Relaxed structures from a DFT study of interstitial H in amorphous Sn-Zn oxide (Sn:Zn = 1:2)

They can include metastable forms and reference structures, such as a clean host or a free molecule. Learned potentials proposed many of the starting structures, and made any amorphous part.

A periodic cell (HO88Sn22Zn44, charge +1), relaxed in r2SCAN:
155
Lattice="12.3919 0 0 0 12.3919 0 0 0 12.3919" pbc="T T T"
O 2.293 2.504 0.138
O 3.357 5.551 0.191
Sn 8.452 10.549 0.205
O 9.644 12.329 0.156
Zn 3.833 9.495 0.345
O 4.599 0.663 0.406
O 2.069 8.72 0.394
Zn 2.666 0.638 0.647
Zn 8.031 1.161 0.621
Sn 1.622 6.677 0.551
O 7.16 9.027 0.602
O 0.357 4.997 0.693
O 6.93 11.802 0.717
O 12.039 7.497 1.008
O 12.254 10.391 1.056
O 5.293 3.528 1.24
Zn 3.233 3.811 1.187
Zn 5.396 5.601 1.313
Sn 11.002 5.834 1.49
O 7.448 5.991 1.487
Sn 10.83 9.073 1.575
O 0.049 2.42 1.813
Zn 5.591 0.12 2.018
Zn 10.168 12.368 1.982
Zn 10.585 2.671 2.09
O 9.795 4.42 2.06
Zn 7.546 7.901 2.096
O 8.916 1.564 2.215
O 4.154 9.204 2.15
O 9.387 10.43 2.178
O 9.56 7.525 2.341
O 1.951 0.357 2.453
O 2.089 6.803 2.48
Zn 0.453 11.546 2.465
Zn 8.202 5.034 2.963
Zn 2.445 8.631 2.97
O 3.167 3.256 3.087
Zn 1.461 2.183 3.16
O 5.081 5.329 3.198
Sn 5.315 3.276 3.283
O 6.124 1.359 3.442
O 4.583 11.612 3.49
O 11.31 12.202 3.468
O 11.465 5.963 3.606
O 11.385 8.938 3.578
O 6.397 8.053 3.691
O 7.275 3.635 3.782
Zn 1.071 5.943 3.811
Sn 5.148 9.708 3.803
O 1.469 10.191 3.774
Zn 2.651 11.781 3.948
Sn 8.24 1.855 4.134
O 10.201 2.635 4.238
Zn 9.789 10.916 4.188
Zn 4.856 6.789 4.321
Sn 10.127 7.485 4.335
O 8.503 12.308 4.605
Zn 10.486 4.46 4.675
O 8.942 5.859 4.746
O 3.759 8.495 4.716
Zn 11.343 1.142 4.942
Zn 4.832 0.594 4.999
O 0.778 1.933 5.035
Zn 3.288 4.206 5.129
O 1.172 7.532 5.097
O 8.969 9.02 5.134
O 4.739 2.868 5.245
O 1.509 4.792 5.239
Sn 0.217 9.376 5.154
O 6.19 10.237 5.386
Zn 7.106 8.573 5.583
O 3.005 0.034 5.73
O 11.167 10.681 5.769
O 3.873 6.063 5.918
Zn 7.322 11.717 6.029
O 8.068 2.357 6.105
Zn 0.415 3.51 6.145
O 11.148 7.947 6.118
Zn 7.781 5.465 6.251
O 11.354 4.815 6.424
Zn 0.025 6.411 6.442
Sn 2.736 7.741 6.408
O 5.894 0.535 6.62
Zn 1.777 1.255 6.62
O 6.782 7.18 6.811
O 1.52 9.507 6.764
O 11.001 1.137 6.868
Sn 6.138 2.534 6.864
O 6.31 4.487 7.02
Sn 9.854 9.515 6.998
Zn 2.602 11.077 7.109
O 8.406 10.907 7.413
Zn 5.061 6.063 7.452
Zn 11.62 11.888 7.521
Zn 9.463 2.084 7.563
O 1.494 2.811 7.828
O 1.246 7.042 7.86
O 4.015 8.031 7.856
O 4.448 2.318 8.019
O 1.145 12.221 8.014
O 8.536 5.563 8.138
Zn 10.395 5.158 8.167
O 11.239 10.155 8.341
O 4.096 10.949 8.253
Zn 4.693 0.381 8.486
O 9.07 8.458 8.462
O 7.375 2.316 8.608
Sn 7.51 7.261 8.744
Zn 0.549 9.025 8.7
O 10.527 3.324 8.753
Zn 12.282 2.627 9.021
Zn 7.417 10.363 8.996
Zn 7.217 4.265 9.058
O 3.106 5.134 9.098
O 5.907 5.882 9.245
Sn 3.046 3.013 9.311
O 11.558 6.028 9.417
O 6.235 8.849 9.362
Sn 4.114 9.333 9.4
Sn 1.132 5.732 9.454
O 6.165 12.06 9.67
O 3.09 1.047 9.838
O 9.641 1.169 9.804
O 2.017 9.881 9.811
Sn 7.75 0.808 9.939
Sn 1.466 12.274 10.043
Zn 10.436 10.116 10.227
O 1.115 3.865 10.297
O 11.985 8.718 10.499
O 8.515 10.951 10.529
O 0.268 1.465 10.591
Zn 9.752 3.226 10.56
O 3.836 7.616 10.6
O 4.5 3.581 10.693
Sn 4.439 5.623 10.7
O 8.074 7.348 10.684
H 2.828 7.5 10.735
O 12.06 11.345 10.683
O 8.111 4.224 10.82
Zn 10.894 7.211 10.875
O 1.499 6.889 10.969
Zn 10.927 0.592 11.214
O 4.829 10.01 11.256
Zn 6.385 8.394 11.365
O 7.058 1.737 11.539
Zn 5.506 11.815 11.588
Sn 0.817 9.891 11.687
Sn 8.013 5.823 11.943
O 5.904 6.306 11.931
O 2.064 11.563 11.879
Zn 5.271 2.387 12.029
O 10.826 2.74 12.063
O 10.02 6.057 12.128
O 9.959 9.265 12.146
Sn 0.405 3.03 12.242

A periodic cell (HO88Sn22Zn44, charge +1), relaxed in HSE06:
155
Lattice="12.3919 0 0 0 12.3919 0 0 0 12.3919" pbc="T T T"
O 2.273 2.507 0.165
O 3.345 5.556 0.186
Sn 8.479 10.522 0.197
O 9.646 12.31 0.156
Zn 3.829 9.458 0.345
O 4.594 0.635 0.409
O 2.059 8.714 0.363
Sn 1.615 6.679 0.542
Zn 2.658 0.63 0.649
Zn 8.045 1.124 0.622
O 7.17 9.027 0.6
O 0.349 5.001 0.688
O 6.952 11.783 0.713
O 12.043 7.484 1.017
O 12.269 10.375 1.049
Zn 3.209 3.83 1.21
O 5.26 3.519 1.265
Zn 5.408 5.577 1.316
Sn 10.999 5.838 1.487
O 7.456 5.994 1.474
Sn 10.85 9.067 1.588
O 0.038 2.432 1.813
Zn 5.596 0.11 2.021
Zn 10.139 12.347 1.997
Zn 10.576 2.678 2.108
O 9.808 4.433 2.071
Zn 7.56 7.906 2.094
O 8.92 1.555 2.227
O 4.155 9.205 2.158
O 9.401 10.417 2.184
O 9.573 7.522 2.352
O 1.946 0.347 2.46
O 2.085 6.805 2.461
Zn 0.452 11.526 2.474
Zn 8.203 5.032 2.959
Zn 2.454 8.622 2.986
O 3.161 3.271 3.11
Zn 1.456 2.173 3.155
O 5.088 5.317 3.211
Sn 5.314 3.27 3.292
O 6.114 1.359 3.445
O 4.585 11.598 3.492
O 11.31 12.195 3.468
O 11.464 5.965 3.598
O 11.401 8.922 3.576
O 6.394 8.067 3.689
O 7.277 3.616 3.758
Zn 1.061 5.957 3.797
Sn 5.141 9.703 3.807
O 1.464 10.183 3.785
Zn 2.653 11.768 3.952
Sn 8.239 1.855 4.139
Zn 9.794 10.914 4.201
O 10.184 2.639 4.254
Zn 4.871 6.795 4.321
Sn 10.141 7.479 4.329
O 8.509 12.32 4.612
Zn 10.482 4.47 4.679
O 8.946 5.869 4.741
O 3.765 8.506 4.723
Zn 11.347 1.147 4.931
Zn 4.837 0.577 5.011
O 0.779 1.94 5.039
Zn 3.288 4.24 5.09
O 1.192 7.544 5.089
O 8.992 9 5.135
O 4.739 2.876 5.24
O 1.503 4.822 5.241
Sn 0.221 9.361 5.155
O 6.193 10.254 5.36
Zn 7.12 8.603 5.577
O 3.004 0.023 5.738
O 11.174 10.648 5.769
O 3.869 6.087 5.912
Zn 7.331 11.722 6.039
O 8.05 2.352 6.111
Zn 0.441 3.521 6.148
O 11.165 7.93 6.095
Zn 7.78 5.502 6.255
O 11.357 4.809 6.424
Zn 0.052 6.394 6.423
Sn 2.736 7.747 6.407
O 5.906 0.562 6.631
Zn 1.766 1.244 6.621
Sn 6.113 2.568 6.846
O 6.785 7.213 6.815
O 1.527 9.499 6.753
O 11.005 1.098 6.855
O 6.293 4.515 6.975
Sn 9.867 9.481 6.995
Zn 2.609 11.07 7.13
Zn 5.068 6.092 7.442
O 8.402 10.841 7.391
Zn 9.498 2.09 7.51
Zn 11.63 11.854 7.513
O 1.492 2.814 7.829
O 1.258 7.019 7.855
O 4.002 8.053 7.852
O 4.437 2.328 8.015
O 1.146 12.212 8.028
O 8.528 5.584 8.134
Zn 10.391 5.159 8.163
O 11.246 10.121 8.328
O 4.102 10.956 8.284
O 9.118 8.392 8.435
Zn 4.697 0.39 8.48
O 7.291 2.409 8.605
O 10.521 3.312 8.738
Sn 7.51 7.29 8.736
Zn 0.562 9.019 8.705
Zn 12.289 2.647 9.037
Zn 7.434 10.415 9.024
Zn 7.204 4.332 9.056
O 3.103 5.127 9.108
O 5.894 5.904 9.241
Sn 3.041 3.02 9.302
O 6.242 8.871 9.344
O 11.579 5.993 9.421
Sn 4.114 9.33 9.403
Sn 1.146 5.724 9.454
O 6.205 12.103 9.695
O 3.06 1.068 9.827
O 9.559 1.178 9.813
O 2.033 9.854 9.814
Sn 7.66 0.99 9.943
Sn 1.443 12.3 10.046
Zn 10.432 10.07 10.22
O 1.124 3.86 10.295
O 11.996 8.717 10.511
O 0.24 1.464 10.596
Zn 9.773 3.264 10.555
O 3.836 7.602 10.588
O 8.56 10.821 10.554
O 4.473 3.582 10.696
Sn 4.436 5.616 10.704
O 8.042 7.345 10.677
H 2.838 7.498 10.729
O 12.062 11.339 10.66
O 8.126 4.251 10.812
Zn 10.944 7.179 10.886
O 1.495 6.869 10.967
Zn 10.891 0.579 11.186
Zn 6.404 8.414 11.349
O 4.83 9.992 11.257
O 7.029 1.799 11.599
Zn 5.53 11.786 11.608
Sn 0.819 9.899 11.672
Sn 8.01 5.835 11.937
O 5.902 6.266 11.929
O 2.044 11.575 11.853
Zn 5.214 2.386 12.056
O 10.835 2.762 12.05
O 10.011 6.062 12.136
O 9.977 9.225 12.193
Sn 0.397 3.035 12.253

A periodic cell (HO88Sn22Zn44, charge -1), relaxed in r2SCAN:
155
Lattice="12.3919 0 0 0 12.3919 0 0 0 12.3919" pbc="T T T"
O 3.304 5.454 0.116
O 2.292 2.476 0.191
Sn 8.459 10.613 0.192
O 9.663 12.387 0.158
O 4.625 0.703 0.425
O 2.169 8.633 0.41
Zn 4.186 8.765 0.383
Sn 1.673 6.613 0.544
O 7.164 9.107 0.543
Zn 2.706 0.6 0.658
Zn 8.021 1.21 0.658
O 6.951 11.869 0.739
O 0.375 4.966 0.825
O 12.062 7.508 1.014
O 12.357 10.348 1.043
H 4.992 7.436 1.098
Zn 3.285 3.788 1.208
O 5.267 3.45 1.329
Zn 5.392 5.78 1.332
Sn 10.998 5.865 1.508
O 7.518 6.087 1.454
Sn 10.857 9.099 1.541
O 0.036 2.341 1.83
Zn 10.188 0.014 1.989
Zn 10.585 2.717 2.037
Zn 7.516 7.969 2.029
Zn 5.589 0.167 2.055
O 9.801 4.464 2.145
O 8.954 1.597 2.223
O 4.047 9.617 2.156
O 9.429 10.471 2.163
O 9.58 7.58 2.324
Zn 0.477 11.565 2.44
O 1.982 0.364 2.466
O 2.138 6.856 2.48
Zn 2.38 8.774 2.697
Zn 8.142 5.1 2.95
O 3.15 3.309 3.143
Zn 1.478 2.191 3.155
O 5.168 5.328 3.241
Sn 5.372 3.287 3.324
O 6.246 1.397 3.438
O 11.342 12.195 3.461
O 11.487 6.016 3.605
O 6.37 8.139 3.63
O 11.396 8.979 3.571
O 4.619 11.752 3.607
Zn 1.104 5.998 3.8
Sn 5.103 9.784 3.816
O 1.47 10.213 3.764
O 7.329 3.679 3.853
Zn 2.669 11.782 3.964
Sn 8.269 1.865 4.145
Zn 9.829 10.909 4.183
O 10.221 2.638 4.266
Zn 4.817 6.833 4.269
Sn 10.135 7.519 4.314
Zn 10.473 4.492 4.608
O 8.553 12.309 4.597
O 8.941 5.907 4.715
O 3.793 8.51 4.745
Zn 11.36 1.136 4.924
O 0.791 1.934 5.031
Zn 4.787 0.651 5.097
Zn 3.275 4.215 5.064
O 1.175 7.539 5.116
O 8.97 9.035 5.13
Sn 0.247 9.377 5.148
O 4.737 2.8 5.248
O 1.489 4.816 5.227
O 6.197 10.256 5.387
Zn 7.089 8.575 5.525
O 2.966 0.003 5.782
O 11.189 10.663 5.777
O 3.86 6.055 5.89
Zn 7.35 11.722 6.004
O 8.087 2.289 6.138
Zn 0.395 3.518 6.106
O 11.142 7.941 6.111
Zn 7.763 5.491 6.201
O 11.338 4.818 6.372
Zn 0.029 6.401 6.437
Sn 2.759 7.752 6.408
Zn 1.741 1.235 6.633
O 5.918 0.508 6.665
O 11.034 1.073 6.845
O 6.767 7.195 6.768
O 1.54 9.512 6.765
Sn 6.157 2.512 6.897
O 6.309 4.469 6.927
Sn 9.857 9.487 7.004
Zn 2.627 11.058 7.188
Zn 5.052 6.023 7.42
O 8.453 10.925 7.394
Zn 9.51 2.033 7.53
Zn 11.631 11.829 7.522
O 1.5 2.818 7.799
O 1.259 7.048 7.848
O 3.977 7.949 7.931
O 4.434 2.272 7.992
O 1.133 12.202 8.047
Zn 10.374 5.134 8.12
O 8.542 5.606 8.064
O 11.257 10.097 8.345
O 4.093 10.889 8.346
Zn 4.686 0.335 8.525
O 9.071 8.458 8.494
O 7.34 2.341 8.639
O 10.572 3.286 8.665
Sn 7.476 7.286 8.721
Zn 0.572 8.966 8.713
Zn 12.327 2.664 9.025
Zn 7.28 4.293 9.044
Zn 7.432 10.443 8.978
O 3.162 5.141 9.058
O 5.944 5.837 9.168
O 6.272 8.936 9.243
Sn 3.055 2.995 9.289
O 11.636 5.915 9.314
Sn 1.224 5.699 9.413
Sn 4.117 9.234 9.499
O 6.15 12.114 9.747
O 3.055 1.037 9.818
O 9.637 1.179 9.796
O 2.057 9.727 9.843
Sn 7.731 0.868 9.996
Sn 1.417 12.325 10.068
Zn 10.454 9.988 10.239
O 1.188 3.82 10.277
Zn 9.892 3.172 10.513
O 12.016 8.719 10.527
O 8.521 11.016 10.524
O 0.188 1.479 10.624
O 4.456 3.514 10.655
O 8.364 4.271 10.658
Sn 4.51 5.581 10.695
O 7.84 7.314 10.72
O 12.093 11.3 10.657
O 4.34 7.59 10.805
Zn 11.327 6.992 10.95
O 1.165 6.739 11.041
Zn 10.907 0.459 11.144
Zn 6.339 8.49 11.287
O 4.798 9.998 11.326
O 7.122 1.881 11.575
Sn 0.955 9.837 11.675
Zn 5.423 11.756 11.667
O 2.056 11.593 11.844
O 6.055 5.407 11.915
Sn 8.058 5.744 11.907
Zn 5.304 2.454 12.044
O 10.845 2.904 12.128
O 10.07 6.095 12.12
O 9.964 9.345 12.138
Sn 0.423 3.029 12.29

A periodic cell (HO88Sn22Zn44, charge -1), relaxed in HSE06:
155
Lattice="12.3919 0 0 0 12.3919 0 0 0 12.3919" pbc="T T T"
O 3.297 5.474 0.101
O 2.288 2.478 0.202
Sn 8.491 10.532 0.193
O 9.654 12.324 0.159
O 4.625 0.679 0.429
O 2.152 8.634 0.378
Zn 4.167 8.777 0.378
Sn 1.676 6.628 0.554
O 7.159 9.076 0.56
Zn 2.702 0.583 0.657
Zn 8.02 1.115 0.658
O 6.968 11.811 0.728
O 0.414 4.959 0.873
O 12.352 10.332 1.014
H 4.99 7.432 1.103
O 12.085 7.482 1.059
Zn 3.235 3.83 1.237
O 5.217 3.488 1.343
Zn 5.399 5.762 1.332
O 7.535 6.056 1.449
Sn 11.029 5.851 1.536
Sn 10.884 9.072 1.576
O 0.005 2.299 1.777
Zn 10.535 2.722 1.804
Zn 7.533 7.944 2.041
Zn 10.174 12.372 2
Zn 5.589 0.147 2.057
O 8.977 1.593 2.209
O 4.058 9.624 2.16
O 9.443 10.444 2.182
O 9.88 4.462 2.276
O 9.595 7.557 2.361
Zn 0.483 11.534 2.424
O 1.977 0.351 2.464
O 2.173 6.865 2.475
Zn 2.4 8.778 2.717
Zn 8.162 5.105 2.966
Zn 1.453 2.18 3.118
O 3.124 3.323 3.153
Sn 5.378 3.284 3.316
O 5.16 5.316 3.263
O 6.255 1.404 3.403
O 11.354 12.167 3.453
O 11.518 6.034 3.621
O 6.364 8.153 3.641
O 11.417 8.96 3.582
O 4.613 11.752 3.617
O 7.333 3.659 3.816
Zn 1.118 6.027 3.793
Sn 5.098 9.789 3.818
O 1.465 10.211 3.77
Zn 2.66 11.783 3.976
Sn 8.274 1.867 4.133
Zn 9.832 10.906 4.194
Zn 4.826 6.853 4.259
Sn 10.16 7.506 4.327
O 10.175 2.604 4.393
Zn 10.482 4.476 4.552
O 8.555 12.323 4.602
O 8.952 5.917 4.72
O 3.794 8.54 4.748
Zn 11.389 1.123 4.888
O 0.802 1.948 5.013
Zn 3.283 4.268 5.016
Zn 4.777 0.633 5.121
O 1.197 7.562 5.117
O 9.001 9.017 5.143
O 4.736 2.794 5.219
O 1.495 4.861 5.245
Sn 0.255 9.374 5.153
O 6.201 10.292 5.358
Zn 7.108 8.628 5.518
O 11.199 10.64 5.775
O 2.958 12.388 5.801
O 3.861 6.1 5.881
Zn 7.356 11.745 6.022
O 8.034 2.282 6.143
Zn 0.42 3.531 6.088
O 11.162 7.926 6.105
Zn 7.773 5.547 6.211
O 11.338 4.806 6.353
Zn 0.063 6.375 6.41
Sn 2.761 7.774 6.407
Zn 1.721 1.237 6.634
O 5.92 0.553 6.688
O 11.099 1.029 6.833
O 6.275 4.532 6.836
O 6.811 7.264 6.793
O 1.557 9.519 6.753
Sn 6.103 2.583 6.859
Sn 9.88 9.464 6.999
Zn 2.628 11.063 7.232
Zn 9.599 2.094 7.306
Zn 5.085 6.106 7.395
O 8.435 10.848 7.376
Zn 11.668 11.785 7.539
O 1.484 2.834 7.801
O 1.266 7.032 7.85
O 3.988 7.99 7.911
O 4.394 2.292 7.968
Zn 10.379 5.114 8.097
O 8.551 5.65 8.066
O 1.152 12.22 8.082
O 11.279 10.051 8.322
O 4.089 10.915 8.411
Zn 4.701 0.354 8.509
O 9.176 8.421 8.531
O 7.175 2.521 8.639
O 10.537 3.238 8.626
Sn 7.506 7.346 8.73
Zn 0.567 8.945 8.72
Zn 12.315 2.671 9.023
Zn 7.431 10.544 9.025
Zn 7.28 4.414 9.054
O 3.148 5.156 9.084
O 5.943 5.894 9.157
O 6.301 8.967 9.246
Sn 3.045 3.023 9.278
O 11.643 5.852 9.321
Sn 1.224 5.697 9.418
Sn 4.12 9.227 9.51
O 3.025 1.092 9.835
O 6.236 12.184 9.764
O 9.506 1.191 9.901
O 2.073 9.607 9.855
Sn 7.588 1.183 9.998
Sn 1.388 0.012 10.1
Zn 10.279 9.673 10.164
O 1.19 3.808 10.271
Zn 9.914 3.17 10.501
O 11.982 8.688 10.532
O 4.446 3.534 10.641
O 8.611 10.739 10.553
O 12.147 11.278 10.584
O 0.091 1.489 10.655
O 8.376 4.274 10.664
Sn 4.52 5.593 10.694
O 7.864 7.305 10.718
O 4.357 7.59 10.796
Zn 10.814 0.25 11.038
Zn 11.359 6.924 10.981
O 1.108 6.684 11.069
Zn 6.354 8.489 11.282
O 4.814 9.994 11.317
Sn 0.935 9.836 11.633
O 7.059 1.965 11.688
Zn 5.461 11.735 11.686
O 2.056 11.588 11.811
O 6.068 5.423 11.898
Sn 8.069 5.746 11.907
Zn 5.208 2.47 12.085
O 10.856 3.097 12.14
O 10.072 6.073 12.173
O 9.968 9.218 12.225
Sn 0.431 3.034 12.278

A periodic cell (HO88Sn22Zn44, charge +1), relaxed in r2SCAN:
155
Lattice="12.3919 0 0 0 12.3919 0 0 0 12.3919" pbc="T T T"
O 9.624 12.322 0.146
O 2.265 2.502 0.17
O 3.341 5.551 0.203
Zn 3.905 9.267 0.219
Sn 8.435 10.504 0.187
O 4.569 0.683 0.42
O 2.029 8.773 0.393
Sn 1.656 6.714 0.507
Zn 2.652 0.609 0.632
Zn 8.007 1.129 0.625
O 7.098 9.022 0.609
O 0.396 5.028 0.712
O 6.932 11.808 0.707
O 12.038 7.503 0.96
O 12.197 10.453 1.037
Zn 3.172 3.853 1.244
O 5.202 3.438 1.338
Zn 5.462 5.483 1.373
Sn 11.025 5.833 1.524
O 7.508 5.997 1.511
Sn 10.825 9.068 1.587
O 0.013 2.401 1.816
Zn 10.524 2.678 1.919
Zn 5.58 0.142 2.012
Zn 10.156 12.354 1.976
Zn 7.571 7.894 2.078
O 4.191 9.125 2.078
O 8.914 1.563 2.211
O 9.37 10.427 2.174
O 9.864 4.449 2.272
O 1.945 0.36 2.437
O 2.107 6.839 2.447
O 9.585 7.523 2.359
Zn 0.448 11.551 2.479
Zn 2.463 8.669 2.916
Zn 8.164 5.045 3.016
Zn 1.434 2.189 3.142
O 3.087 3.329 3.152
O 5.117 5.303 3.246
Sn 5.28 3.236 3.349
O 4.547 11.578 3.43
O 6.101 1.313 3.51
O 11.302 12.181 3.463
O 11.527 6.015 3.618
O 11.397 8.959 3.574
O 6.431 8.057 3.696
Sn 5.168 9.691 3.72
O 7.266 3.592 3.783
Zn 1.13 5.966 3.781
O 1.481 10.204 3.754
Zn 2.646 11.805 3.95
Sn 8.267 1.849 4.15
Zn 9.8 10.897 4.189
O 10.195 2.592 4.32
Zn 4.877 6.804 4.312
Sn 10.151 7.485 4.341
Zn 10.492 4.455 4.572
O 8.535 12.306 4.615
O 8.953 5.878 4.746
O 3.795 8.524 4.707
Zn 11.367 1.111 4.928
Zn 4.911 0.429 5.018
O 0.805 1.915 5.032
Zn 3.244 4.261 5.126
O 1.22 7.566 5.069
O 8.998 9.023 5.14
Sn 0.244 9.379 5.142
O 4.677 2.888 5.273
O 1.452 4.853 5.287
O 6.187 10.319 5.301
Zn 7.105 8.665 5.578
O 3.036 -0.001 5.749
O 11.199 10.674 5.771
O 3.867 6.093 5.903
Zn 7.362 11.746 6.044
O 8.04 2.308 6.142
Zn 0.362 3.483 6.105
O 11.186 7.927 6.11
Zn 7.792 5.556 6.252
Zn 0.092 6.334 6.343
O 11.317 4.799 6.388
Sn 2.763 7.774 6.401
Zn 1.843 1.28 6.612
O 5.907 0.543 6.672
Sn 6.081 2.595 6.831
O 6.838 7.284 6.824
O 1.544 9.516 6.771
O 11.065 1.102 6.873
O 6.293 4.559 6.905
Sn 9.89 9.474 6.993
Zn 2.611 11.079 7.148
Zn 9.543 2.133 7.415
Zn 5.087 6.116 7.434
O 8.422 10.834 7.377
Zn 11.667 11.845 7.523
O 1.488 2.83 7.803
O 1.22 7.044 7.823
O 4.032 7.993 7.888
O 4.389 2.3 7.975
Zn 10.405 5.191 8.144
O 8.559 5.655 8.12
O 1.174 12.238 8.058
O 11.293 10.1 8.318
Zn 4.678 0.378 8.478
O 3.962 10.969 8.454
O 7.195 2.54 8.603
O 9.241 8.436 8.574
Zn 0.478 8.904 8.624
O 10.517 3.322 8.686
Sn 7.548 7.36 8.763
Zn 12.289 2.708 8.99
Zn 7.432 10.585 9.026
Zn 7.215 4.428 9.052
O 3.138 5.199 9.053
O 5.922 5.954 9.216
Sn 3.054 3.084 9.28
O 6.342 8.992 9.264
Sn 1.172 5.739 9.425
Sn 4.266 9.259 9.442
O 11.589 5.972 9.456
O 6.225 12.19 9.68
O 9.516 1.225 9.839
O 3.045 1.16 9.895
O 2.117 9.239 9.899
Sn 7.591 1.19 9.959
Sn 1.379 0.109 10.073
Zn 10.244 9.74 10.114
O 1.151 3.865 10.269
H 2.039 8.31 10.3
Zn 9.871 3.242 10.54
O 11.975 8.698 10.517
O 12.118 11.331 10.545
O 0.056 1.537 10.64
O 8.595 10.779 10.551
O 4.455 3.622 10.667
O 8.234 4.226 10.726
Sn 4.432 5.69 10.72
O 7.936 7.339 10.749
O 1.611 6.901 10.911
O 4.402 7.722 10.888
Zn 10.778 0.326 11.044
Zn 11.039 7.108 10.985
O 4.816 10.159 11.229
Zn 6.307 8.367 11.37
Zn 5.505 11.877 11.602
O 6.961 1.886 11.665
Sn 0.752 9.947 11.702
O 2.053 11.562 11.747
Sn 8.025 5.748 11.941
O 5.985 5.767 11.965
Zn 5.115 2.448 12.055
O 10.79 3.039 12.177
O 10.019 6.034 12.177
O 9.937 9.181 12.193
Sn 0.383 3.06 12.27

A periodic cell (HO88Sn22Zn44, charge +1), relaxed in HSE06:
155
Lattice="12.3919 0 0 0 12.3919 0 0 0 12.3919" pbc="T T T"
O 2.257 2.509 0.187
O 3.331 5.561 0.183
Zn 3.88 9.289 0.226
Sn 8.442 10.495 0.19
O 9.62 12.3 0.157
O 4.566 0.664 0.416
O 2.014 8.771 0.363
Sn 1.656 6.717 0.503
Zn 2.648 0.609 0.638
Zn 8.011 1.105 0.624
O 7.108 9.021 0.596
O 0.392 5.041 0.714
O 6.938 11.794 0.71
O 12.036 7.505 0.97
O 12.197 10.439 1.04
Zn 3.175 3.867 1.248
O 5.192 3.437 1.344
Zn 5.495 5.463 1.37
Sn 11.027 5.846 1.524
O 7.524 6 1.494
Sn 10.823 9.066 1.596
O 0.011 2.416 1.81
Zn 10.515 2.696 1.87
Zn 5.571 0.131 2.016
Zn 10.118 12.34 2.001
Zn 7.574 7.902 2.072
O 4.178 9.169 2.09
O 8.921 1.573 2.209
O 9.368 10.414 2.184
O 9.887 4.463 2.279
O 1.938 0.35 2.445
O 2.104 6.848 2.432
O 9.59 7.527 2.369
Zn 0.44 11.537 2.492
Zn 2.467 8.668 2.934
Zn 8.179 5.048 3.008
Zn 1.434 2.184 3.139
O 3.099 3.326 3.157
O 5.119 5.294 3.246
Sn 5.287 3.236 3.346
O 6.091 1.325 3.495
O 4.552 11.579 3.454
O 11.295 12.179 3.468
O 11.524 6.028 3.612
O 11.401 8.952 3.576
O 7.27 3.584 3.75
O 6.412 8.071 3.684
Sn 5.152 9.695 3.739
Zn 1.119 5.984 3.772
O 1.468 10.2 3.772
Zn 2.645 11.791 3.956
Sn 8.265 1.857 4.143
Zn 9.801 10.9 4.204
O 10.171 2.601 4.348
Zn 4.881 6.806 4.304
Sn 10.159 7.485 4.339
Zn 10.493 4.464 4.572
O 8.523 12.318 4.598
O 8.958 5.89 4.743
O 3.787 8.529 4.71
Zn 11.363 1.127 4.92
Zn 4.887 0.47 5.023
O 0.799 1.927 5.036
Zn 3.258 4.276 5.096
O 1.226 7.573 5.072
O 9.009 9.005 5.148
Sn 0.239 9.367 5.147
O 4.694 2.885 5.267
O 1.465 4.869 5.273
O 6.19 10.309 5.296
Zn 7.113 8.663 5.565
O 3.02 -0.001 5.758
O 11.2 10.649 5.775
O 3.87 6.108 5.896
Zn 7.358 11.745 6.035
O 8.02 2.309 6.13
Zn 0.399 3.505 6.112
O 11.189 7.923 6.1
Zn 7.801 5.566 6.26
Zn 0.101 6.337 6.343
O 11.329 4.8 6.385
Sn 2.761 7.771 6.4
Zn 1.807 1.266 6.621
O 5.907 0.558 6.668
Sn 6.079 2.603 6.832
O 6.842 7.287 6.827
O 1.543 9.507 6.763
O 11.053 1.068 6.863
O 6.295 4.559 6.892
Sn 9.89 9.465 6.99
Zn 2.608 11.074 7.162
Zn 9.557 2.137 7.372
Zn 5.099 6.125 7.423
O 8.425 10.819 7.362
Zn 11.665 11.824 7.53
O 1.492 2.836 7.814
O 1.239 7.026 7.823
O 4.026 8.007 7.873
O 4.404 2.306 7.993
Zn 10.411 5.176 8.143
O 8.565 5.666 8.123
O 1.167 12.23 8.079
O 11.284 10.076 8.314
Zn 4.698 0.368 8.463
O 3.968 10.959 8.461
O 7.194 2.554 8.597
O 9.225 8.43 8.553
Zn 0.484 8.902 8.63
O 10.518 3.304 8.68
Sn 7.541 7.362 8.758
Zn 12.297 2.719 9.016
Zn 7.445 10.585 9.027
Zn 7.228 4.441 9.053
O 3.142 5.191 9.075
O 5.925 5.954 9.211
O 6.338 8.991 9.25
Sn 3.06 3.081 9.283
Sn 1.194 5.731 9.427
O 11.619 5.951 9.44
Sn 4.266 9.248 9.436
O 6.248 12.207 9.686
O 3.021 1.168 9.888
O 9.483 1.23 9.888
O 2.122 9.231 9.894
Sn 7.568 1.233 9.966
Sn 1.369 0.118 10.084
Zn 10.221 9.689 10.114
O 1.162 3.866 10.272
H 2.038 8.319 10.304
Zn 9.864 3.235 10.538
O 11.969 8.711 10.529
O 12.123 11.337 10.543
O 8.595 10.742 10.562
O 0.057 1.539 10.658
O 4.445 3.622 10.674
O 8.239 4.24 10.737
Sn 4.448 5.682 10.722
O 7.924 7.339 10.734
O 1.544 6.897 10.921
O 4.396 7.705 10.858
Zn 10.766 0.308 11.048
Zn 11.12 7.063 10.994
O 4.819 10.136 11.225
Zn 6.301 8.379 11.354
Zn 5.518 11.856 11.604
O 6.959 1.891 11.679
Sn 0.735 9.953 11.703
O 2.037 11.56 11.741
Sn 8.035 5.768 11.93
O 5.996 5.764 11.959
Zn 5.11 2.44 12.064
O 10.81 3.066 12.167
O 10.022 6.049 12.185
O 9.938 9.183 12.218
Sn 0.391 3.072 12.279
